Relaxed crystal structures

ScInSe3 (R3m), relaxed in r2SCAN+rVV10:
{"group": "R3m", "cell": {"a": 3.912, "c": 28.274}, "sites": [["Sc", "3a", 0, 0, 0], ["In", "3a", 0, 0, 0.2035], ["Se", "3a", 0, 0, 0.3797], ["Se", "3a", 0, 0, 0.6045], ["Se", "3a", 0, 0, 0.8229]]}

K2ScSbSe4 (R-3m), relaxed in r2SCAN+rVV10:
{"group": "R-3m", "cell": {"a": 4.071, "c": 45.533}, "sites": [["Sc", "3a", 0, 0, 0], ["Sb", "3b", 0, 0, 0.5], ["K", "6c", 0, 0, 0.2522], ["Se", "6c", 0, 0, 0.3651], ["Se", "6c", 0, 0, 0.1302]]}

Na2ScSbSe4 (R-3m), relaxed in r2SCAN+rVV10:
{"group": "R-3m", "cell": {"a": 4.002, "c": 41.359}, "sites": [["Sc", "3a", 0, 0, 0], ["Sb", "3b", 0, 0, 0.5], ["Na", "6c", 0, 0, 0.2524], ["Se", "6c", 0, 0, 0.3691], ["Se", "6c", 0, 0, 0.1257]]}

K7Sc8SbSe18 (C2/m), relaxed in r2SCAN+rVV10:
{"group": "C2/m", "cell": {"a": 20.38, "b": 11.785, "c": 7.985, "beta": 106.6}, "sites": [["Sb", "2a", 0, 0, 0], ["Sc", "4g", 0, 0.3376, 0], ["Sc", "4i", 0.3327, 0, 0.0055], ["Sc", "8j", 0.1706, 0.1697, 0.0019], ["K", "2d", 0, 0.5, 0.5], ["K", "4h", 0, 0.162, 0.5], ["K", "8j", 0.1713, 0.3309, 0.5038], ["Se", "4i", 0.9113, 0, 0.1914], ["Se", "4i", 0.2432, 0, 0.1965], ["Se", "4i", 0.5787, 0, 0.1998], ["Se", "8j", 0.0771, 0.165, 0.1941], ["Se", "8j", 0.4111, 0.1672, 0.1982], ["Se", "8j", 0.7445, 0.1638, 0.1975]]}

K2ScSb3Se4 (R-3m), relaxed in r2SCAN+rVV10:
{"group": "R-3m", "cell": {"a": 4.139, "c": 56.228}, "sites": [["Sc", "3a", 0, 0, 0], ["Sb", "3b", 0, 0, 0.5], ["Sb", "6c", 0, 0, 0.1996], ["K", "6c", 0, 0, 0.3982], ["Se", "6c", 0, 0, 0.308], ["Se", "6c", 0, 0, 0.1044]]}

Rb4Sc3Sb3Se8 (P-3m1), relaxed in r2SCAN+rVV10:
{"group": "P-3m1", "cell": {"a": 4.089, "c": 35.151}, "sites": [["Sc", "1a", 0, 0, 0], ["Se", "2d", "1/3", "2/3", 0.041], ["Rb", "2d", "1/3", "2/3", 0.89], ["Se", "2c", 0, 0, 0.1791], ["Sc", "2d", "1/3", "2/3", 0.22], ["Se", "2d", "1/3", "2/3", 0.739], ["Rb", "2c", 0, 0, 0.3301], ["Se", "2d", "1/3", "2/3", 0.3996], ["Sb", "2d", "1/3", "2/3", 0.5532], ["Sb", "1b", 0, 0, 0.5]]}

K6Sc3Sb7Se18 (P-31m), no spin, relaxed in r2SCAN+rVV10:
{"group": "P-31m", "cell": {"a": 7.052, "c": 21.775}, "sites": [["Sc", "1a", 0, 0, 0], ["Sc", "2c", "1/3", "2/3", 0], ["Se", "6k", 0.3332, 0, 0.0665], ["K", "6k", 0.666, 0, 0.1697], ["Se", "2e", 0, 0, 0.2744], ["Se", "4h", "1/3", "2/3", 0.272], ["Sb", "6k", 0.3305, 0, 0.349], ["Se", "6k", 0.6705, 0, 0.4252], ["Sb", "1b", 0, 0, 0.5]]}

K9Sc6Sb7Se24 (C2/m), relaxed in r2SCAN+rVV10:
{"group": "C2/m", "cell": {"a": 7.004, "b": 12.132, "c": 29.378, "beta": 94.55}, "sites": [["Sb", "2a", 0, 0, 0], ["Se", "4i", 0.688, 0, 0.0558], ["Se", "8j", 0.1841, 0.1653, 0.0557], ["Sb", "4i", 0.3682, 0, 0.1128], ["Sb", "8j", 0.8725, 0.1652, 0.1128], ["Se", "4i", 0.0563, 0, 0.1687], ["Se", "8j", 0.057, 0.3333, 0.1704], ["K", "4i", 0.7485, 0, 0.2466], ["K", "8j", 0.7492, 0.3331, 0.2466], ["Se", "4i", 0.4411, 0, 0.3235], ["Se", "8j", 0.4413, 0.3334, 0.3235], ["Sc", "4i", 0.1245, 0, 0.3733], ["Sc", "8j", 0.1245, 0.3333, 0.3733], ["Se", "4i", 0.8077, 0, 0.4231], ["Se", "8j", 0.8078, 0.3333, 0.4231], ["K", "2d", 0, 0.5, 0.5], ["K", "4h", 0, 0.1667, 0.5]]}

Na5Sc2Sb3Se10 (R-3m), no spin, relaxed in r2SCAN+rVV10:
{"group": "R-3m", "cell": {"a": 4.02, "c": 103.697}, "sites": [["Sb", "3a", 0, 0, 0], ["Se", "6c", 0, 0, 0.0519], ["Na", "6c", 0, 0, 0.1022], ["Se", "6c", 0, 0, 0.1486], ["Sc", "6c", 0, 0, 0.1989], ["Se", "6c", 0, 0, 0.2489], ["Na", "6c", 0, 0, 0.2992], ["Se", "6c", 0, 0, 0.3496], ["Sb", "6c", 0, 0, 0.4015], ["Se", "6c", 0, 0, 0.4535], ["Na", "3b", 0, 0, 0.5]]}

Tl2ScSbSe4 (R-3m), relaxed in r2SCAN+rVV10:
{"group": "R-3m", "cell": {"a": 4.043, "c": 45.901}, "sites": [["Sc", "3a", 0, 0, 0], ["Sb", "3b", 0, 0, 0.5], ["Tl", "6c", 0, 0, 0.2515], ["Se", "6c", 0, 0, 0.3651], ["Se", "6c", 0, 0, 0.1305]]}

Na6Sc3Sb5Se15 (Cm), no spin, relaxed in r2SCAN+rVV10:
{"group": "Cm", "cell": {"a": 6.941, "b": 12.025, "c": 17.451, "beta": 97.62}, "sites": [["Sc", "2a", 0, 0, 0], ["Sc", "4b", 0.0017, 0.3328, -0.0001], ["Se", "2a", 0.6956, 0, 0.0852], ["Se", "4b", 0.6966, 0.3334, 0.0852], ["Na", "2a", 0.3976, 0, 0.1937], ["Na", "4b", 0.4001, 0.3339, 0.1937], ["Se", "2a", 0.1013, 0, 0.3005], ["Se", "4b", 0.1016, 0.3333, 0.3012], ["Sb", "2a", 0.7984, 0, 0.3992], ["Sb", "4b", 0.8021, 0.3321, 0.3992], ["Se", "2a", 0.4968, 0, 0.4963], ["Se", "4b", 0.5014, 0.3349, 0.4962], ["Sb", "4b", 0.2054, 0.3333, 0.6131], ["Se", "2a", 0.8826, 0, 0.6976], ["Se", "4b", 0.4096, 0.1758, 0.6979], ["Na", "2a", 0.5988, 0, 0.8067], ["Na", "4b", 0.6059, 0.336, 0.8068], ["Se", "2a", 0.3059, 0, 0.9142], ["Se", "4b", 0.306, 0.3334, 0.9145]]}
